Relaxed structures: P4/mbm Nb3B2(111) on P6/mmm SrPd5(10-10)

1 cell of Nb3B2(111) on 2 of SrPd5(10-10), with [10-1] along [1-213]; the film is strained by +0.2% and −1.7% in the plane and +0.5% along its normal. The learned potential PET-MAD placed the film on the substrate, for up to three pairs of terminations. DFT then relaxed up to 6 Å on each side of the interface, with the rest of the substrate held and the rest of the film rigid, and the same atoms of each slab alone.

The interface (20 B, 30 Nb, 30 Pd and 6 Sr atoms), relaxed in r2SCAN+rVV10:
86
Lattice="4.3904 5.3874 0 -4.3904 5.3874 0 0 0 40.32" pbc="T T F"
Pd -2.196 5.386 7.241
Pd 2.195 5.386 7.241
Sr 0.002 2.695 7.386
Sr 0.002 8.082 7.386
Pd -4.39 5.387 8.793
Pd 0.001 5.387 8.793
Pd -2.193 4.037 9.567
Pd 2.197 4.037 9.567
Pd -2.195 6.734 9.569
Pd 2.196 6.734 9.569
Pd 0.001 2.694 10.382
Pd 0.001 8.081 10.382
Pd 2.194 2.692 11.899
Sr -4.388 5.389 11.906
Sr 0.003 5.389 11.906
Pd 2.194 8.079 11.899
Pd 0 2.694 13.442
Pd 0 8.081 13.442
Pd -2.195 4.04 14.219
Pd 2.195 4.04 14.219
Pd -2.195 6.734 14.219
Pd 2.195 6.734 14.219
Pd 0.008 5.386 15.04
Pd 4.382 5.388 15.041
Sr 0.149 2.692 16.36
Sr -0.14 8.081 16.355
Pd -2.194 5.176 16.647
Pd 2.194 5.69 16.706
Pd -0.037 5.207 18.325
Pd 0.035 10.607 18.319
Pd 2.202 3.884 18.624
Pd -2.193 6.786 18.707
Pd -0.866 2.239 19.001
Pd 0.836 7.629 19.003
Pd -2.204 4.388 19.722
B 2.187 2.826 20.419
Pd 2.183 5.708 20.432
Nb 0.098 3.938 20.845
Nb -0.118 9.328 20.845
Nb 0.647 1.206 21.019
Nb -0.665 6.592 21.023
B -2.205 4.916 21.859
Nb 2.185 7.915 22.015
B 1.217 5.69 22.399
B 3.154 5.69 22.398
Nb 2.186 3.468 22.74
B -2.205 6.399 22.891
Nb -0.012 2.027 23.63
Nb -3.778 4.709 23.649
Nb -0.631 4.709 23.649
Nb -0.007 7.414 23.631
B -2.204 3.002 24.426
Nb 2.186 5.927 24.596
B 1.259 3.733 24.978
B -1.279 9.121 24.978
Nb -2.205 6.916 25.357
B -2.205 4.466 25.524
Nb -0.011 0.067 26.293
Nb -0.636 2.762 26.294
Nb -0.009 5.455 26.293
Nb 0.619 8.147 26.293
B 2.19 6.446 27.058
Nb 2.183 3.994 27.236
B 1.261 1.785 27.615
B -1.278 7.182 27.614
Nb -2.204 4.962 27.98
B 2.186 7.897 28.141
Nb -0.636 0.805 28.919
Nb 0.619 6.191 28.919
Nb 0.001 3.5 28.957
Nb -0.02 8.889 28.955
B 2.186 4.489 29.718
Nb -2.204 7.412 29.843
B -3.14 5.219 30.248
B -1.267 5.217 30.247
Nb -2.204 2.989 30.522
B 2.186 5.945 30.825
Nb 0.604 4.259 31.602
Nb -0.027 6.966 31.645
Nb -0.619 9.645 31.601
Nb 0.011 1.575 31.65
B -2.204 7.876 32.181
Nb -2.203 5.382 32.398
B -1.355 3.227 32.718
B 1.336 8.62 32.717
Nb 2.183 6.518 33.093

The strained slab of P4/mbm Nb3B2(111) alone (20 B and 30 Nb atoms), relaxed in r2SCAN+rVV10:
50
Lattice="4.3904 5.3874 0 -4.3904 5.3874 0 0 0 25.92" pbc="T T F"
B 2.186 2.861 6.645
Nb 0.059 3.909 7.119
Nb -0.077 9.296 7.119
Nb 0.677 1.28 7.316
Nb -0.694 6.667 7.315
B -2.204 4.925 7.949
Nb 2.187 7.872 8.239
B 1.274 5.647 8.494
B 3.099 5.647 8.494
Nb 2.187 3.462 8.951
B -2.204 6.39 9.111
Nb -0.022 1.999 9.84
Nb -3.771 4.687 9.84
Nb -0.637 4.688 9.84
Nb 0.004 7.386 9.84
B -2.204 2.991 10.62
Nb 2.187 5.906 10.801
B 1.258 3.721 11.18
B -1.276 9.108 11.18
Nb -2.204 6.904 11.557
B -2.204 4.45 11.723
Nb -0.01 0.045 12.49
Nb -0.635 2.741 12.491
Nb -0.009 5.433 12.49
Nb 0.62 8.126 12.49
B 2.191 6.425 13.255
Nb 2.184 3.972 13.433
B 1.262 1.763 13.812
B -1.277 7.161 13.811
Nb -2.203 4.94 14.177
B 2.187 7.875 14.338
Nb -0.635 0.783 15.116
Nb 0.62 6.17 15.116
Nb 0.001 3.478 15.153
Nb -0.019 8.867 15.152
B 2.187 4.468 15.915
Nb -2.203 7.39 16.04
B -3.139 5.197 16.445
B -1.266 5.196 16.444
Nb -2.204 2.967 16.719
B 2.187 5.924 17.022
Nb 0.012 1.554 17.847
Nb 0.605 4.237 17.799
Nb -0.026 6.944 17.842
Nb -0.618 9.624 17.798
B -2.204 7.855 18.378
Nb -2.202 5.36 18.595
B -1.354 3.206 18.915
B 1.337 8.599 18.914
Nb 2.184 6.496 19.29

The interface (20 B, 30 Nb, 30 Pd and 6 Sr atoms), relaxed in r2SCAN+rVV10:
86
Lattice="4.3904 5.3874 0 -4.3904 5.3874 0 0 0 40.32" pbc="T T F"
Pd -2.196 5.386 7.297
Pd 2.195 5.386 7.297
Sr 0.002 2.695 7.441
Sr 0.002 8.082 7.441
Pd -4.39 5.387 8.848
Pd 0.001 5.387 8.848
Pd -2.193 4.037 9.622
Pd 2.197 4.037 9.622
Pd -2.195 6.734 9.624
Pd 2.196 6.734 9.624
Pd 0.001 2.694 10.438
Pd 0.001 8.081 10.438
Pd 2.194 2.692 11.954
Sr -4.388 5.389 11.961
Sr 0.003 5.389 11.961
Pd 2.194 8.079 11.954
Pd 0 2.694 13.497
Pd 0 8.081 13.497
Pd -2.195 4.04 14.275
Pd 2.195 4.04 14.275
Pd -2.195 6.734 14.275
Pd 2.195 6.734 14.275
Pd 0 10.738 15.013
Pd 0 5.424 15.119
Sr -0.002 2.668 16.421
Pd -2.266 5.389 16.627
Pd 2.267 5.389 16.627
Sr -0.001 8.117 16.687
Pd 0.001 5.332 18.049
Pd 0.001 10.696 18.308
Pd -2.071 6.771 18.961
Pd 2.073 6.771 18.961
Pd -2.128 4.105 19.068
Pd 2.13 4.105 19.068
Pd 0.001 2.449 19.321
Pd 0.001 8.649 20.258
B -0.859 6.595 20.548
B 0.861 6.594 20.548
Nb 0.001 4.514 20.87
B 0.001 1.903 21.263
Nb -2.168 2.925 21.61
Nb 2.171 2.925 21.61
Nb -2.816 5.623 21.674
Nb 2.818 5.623 21.674
B 0.001 9.329 22.512
Nb 0.001 6.894 22.746
B -0.952 4.657 23.038
B 0.954 4.657 23.038
Nb 0.001 2.482 23.479
B 0.001 0.02 23.57
Nb -2.195 6.389 24.338
Nb 2.198 6.389 24.338
Nb -2.827 3.699 24.355
Nb 2.829 3.699 24.354
B 0.001 7.383 25.137
Nb 0.001 4.932 25.303
B -0.934 2.725 25.688
B 0.936 2.724 25.688
Nb 0.003 0.519 26.057
B -0.002 8.842 26.235
Nb -2.194 4.447 27.001
Nb 2.195 4.446 27.001
Nb -1.565 7.139 27
Nb 1.57 7.142 27.001
B 0.005 5.438 27.766
Nb 0 2.98 27.932
B -3.461 6.157 28.306
B 3.466 6.157 28.308
Nb 0.001 9.341 28.693
B 0.002 6.888 28.875
Nb -1.562 5.175 29.634
Nb 1.567 5.176 29.635
Nb -2.189 7.863 29.653
Nb 2.192 7.863 29.654
B 0.002 3.46 30.368
Nb 0.002 1.01 30.514
B -0.94 9.61 30.965
B 0.947 9.608 30.966
Nb 0.004 7.39 31.272
B 0.002 4.894 31.484
Nb -1.525 3.197 32.196
Nb 1.531 3.2 32.195
Nb -2.199 5.908 32.392
Nb 2.202 5.909 32.392
B 0.004 1.451 32.891
Nb 0.003 9.918 33.051

The strained slab of P4/mbm Nb3B2(111) alone (20 B and 30 Nb atoms), relaxed in r2SCAN+rVV10:
50
Lattice="4.3904 5.3874 0 -4.3904 5.3874 0 0 0 25.6" pbc="T T F"
B -0.834 6.445 6.559
B 0.839 6.446 6.559
Nb 0.003 4.366 6.87
B 0.003 1.988 7.095
Nb -2.278 2.884 7.536
Nb 2.285 2.884 7.536
Nb -2.785 5.658 7.682
Nb 2.791 5.659 7.683
B 0.003 9.367 8.46
Nb 0.003 6.903 8.718
B -0.941 4.637 8.987
B 0.948 4.638 8.987
Nb 0.003 2.46 9.417
B 0.003 0.018 9.554
Nb -2.824 3.697 10.316
Nb 2.829 3.697 10.316
Nb -2.19 6.388 10.304
Nb 2.196 6.388 10.305
B 0.003 7.383 11.109
Nb 0.003 4.921 11.261
B -0.927 2.721 11.641
B 0.934 2.721 11.641
Nb 0.004 0.511 12.018
B -0.001 8.834 12.196
Nb -2.192 4.439 12.961
Nb 2.197 4.438 12.962
Nb -1.563 7.131 12.961
Nb 1.572 7.134 12.962
B 0.007 5.43 13.727
Nb 0.002 2.972 13.893
B -3.459 6.149 14.267
B 3.468 6.149 14.269
Nb 0.003 9.333 14.654
B 0.004 6.88 14.836
Nb -1.56 5.167 15.595
Nb 1.569 5.168 15.595
Nb -2.187 7.855 15.614
Nb 2.193 7.855 15.615
B 0.004 3.452 16.329
Nb 0.004 1.002 16.475
B -0.938 9.601 16.926
B 0.949 9.6 16.927
Nb 0.006 7.382 17.233
B 0.004 4.886 17.445
Nb -1.523 3.189 18.157
Nb 1.532 3.192 18.156
Nb -2.197 5.9 18.353
Nb 2.204 5.901 18.353
B 0.006 1.443 18.852
Nb 0.005 9.91 19.012

The interface (20 B, 30 Nb, 30 Pd and 6 Sr atoms), relaxed in r2SCAN+rVV10:
86
Lattice="4.3904 5.3874 0 -4.3904 5.3874 0 0 0 40.32" pbc="T T F"
Pd -2.196 5.386 7.23
Pd 2.195 5.386 7.23
Sr 0.002 2.695 7.374
Sr 0.002 8.082 7.374
Pd -4.39 5.387 8.782
Pd 0.001 5.387 8.782
Pd -2.193 4.037 9.555
Pd 2.197 4.037 9.555
Pd -2.195 6.734 9.557
Pd 2.196 6.734 9.557
Pd 0.001 2.694 10.371
Pd 0.001 8.081 10.371
Pd 2.194 2.692 11.888
Sr -4.388 5.389 11.894
Sr 0.003 5.389 11.894
Pd 2.194 8.079 11.888
Pd 0 2.694 13.43
Pd 0 8.081 13.43
Pd -2.195 4.04 14.208
Pd 2.195 4.04 14.208
Pd -2.195 6.734 14.208
Pd 2.195 6.734 14.208
Pd 0 5.338 14.87
Pd 0 0.019 15.024
Sr 0 7.965 16.334
Sr 0 2.714 16.592
Pd -2.061 5.419 16.587
Pd 2.061 5.419 16.587
Pd -0.001 10.572 17.833
Pd -0.001 5.29 18.397
Pd -2.256 3.946 18.876
Pd 2.255 3.946 18.876
Pd -2.565 6.593 19.145
Pd 2.563 6.593 19.145
Pd -0.001 7.747 19.22
Pd -0.001 3.13 20.094
Nb -0.001 10.003 20.552
B -0.001 7.096 21.073
Nb -2.235 2.758 21.373
Nb 2.234 2.758 21.373
Nb -1.528 5.421 21.429
Nb 1.526 5.421 21.429
B -0.001 3.758 22.278
Nb -0.001 1.352 22.478
B -3.434 4.532 22.735
B 3.433 4.532 22.735
Nb -0.001 7.731 23.23
B -0.001 5.244 23.333
Nb -1.571 3.546 24.092
Nb 1.57 3.546 24.092
Nb -2.197 6.239 24.08
Nb 2.195 6.239 24.079
B 0 1.841 24.872
Nb -0.001 10.174 25.038
B -0.935 7.963 25.435
B 0.933 7.963 25.435
Nb -0.001 5.76 25.803
B -0.001 3.304 25.969
Nb -2.198 4.295 26.738
Nb 2.195 4.295 26.738
Nb -2.823 6.99 26.738
Nb 2.823 6.988 26.737
B 0.003 10.674 27.503
Nb -0.003 8.222 27.68
B -0.925 6.013 28.059
B 0.926 6.023 28.058
Nb 0 3.806 28.429
B 0 1.347 28.584
Nb -2.824 5.032 29.372
Nb 2.824 5.031 29.371
Nb -2.193 7.721 29.398
Nb 2.191 7.722 29.397
B 0.001 8.694 30.137
Nb 0 6.256 30.277
B -0.949 4.082 30.699
B 0.95 4.081 30.698
Nb 0.001 1.829 30.951
B -0.001 10.115 31.216
Nb -1.602 8.448 32.026
Nb 1.604 8.449 32.027
Nb -2.268 5.821 32.183
Nb 2.269 5.82 32.178
B 0 6.706 32.602
Nb 0.001 4.318 32.824
B -0.84 2.244 33.108
B 0.835 2.24 33.109

The strained slab of P4/mbm Nb3B2(111) alone (20 B and 30 Nb atoms), relaxed in r2SCAN+rVV10:
50
Lattice="4.3904 5.3874 0 -4.3904 5.3874 0 0 0 25.6" pbc="T T F"
Nb 0 9.482 6.587
B -0.001 7.2 6.749
Nb -2.172 2.753 7.265
Nb 2.171 2.753 7.265
Nb -1.522 5.48 7.441
Nb 1.52 5.48 7.441
B 0 3.769 8.142
Nb 0 1.304 8.355
B -3.44 4.454 8.654
B 3.439 4.454 8.654
Nb -0.001 7.666 9.121
B -0.001 5.221 9.265
Nb -1.559 3.506 9.999
Nb 1.558 3.506 9.999
Nb -2.205 6.198 9.986
Nb 2.204 6.198 9.986
B 0 1.807 10.77
Nb 0 10.115 10.934
B -0.932 7.917 11.33
B 0.93 7.917 11.33
Nb -0.001 5.716 11.707
B -0.001 3.259 11.882
Nb -2.197 4.242 12.639
Nb 2.195 4.243 12.639
Nb -2.822 6.938 12.64
Nb 2.823 6.936 12.639
B 0.004 10.622 13.405
Nb -0.003 8.169 13.582
B -0.925 5.961 13.961
B 0.926 5.971 13.96
Nb 0.001 3.754 14.33
B 0 1.295 14.486
Nb -2.823 4.98 15.274
Nb 2.824 4.979 15.273
Nb -2.193 7.669 15.3
Nb 2.192 7.67 15.299
B 0.001 8.642 16.038
Nb 0 6.204 16.179
B -0.948 4.03 16.6
B 0.951 4.029 16.6
Nb 0.001 1.777 16.852
B 0 10.063 17.118
Nb -1.602 8.396 17.928
Nb 1.604 8.397 17.929
Nb -2.267 5.769 18.085
Nb 2.269 5.768 18.079
B 0 6.654 18.504
Nb 0.001 4.266 18.725
B -0.84 2.192 19.01
B 0.835 2.187 19.011
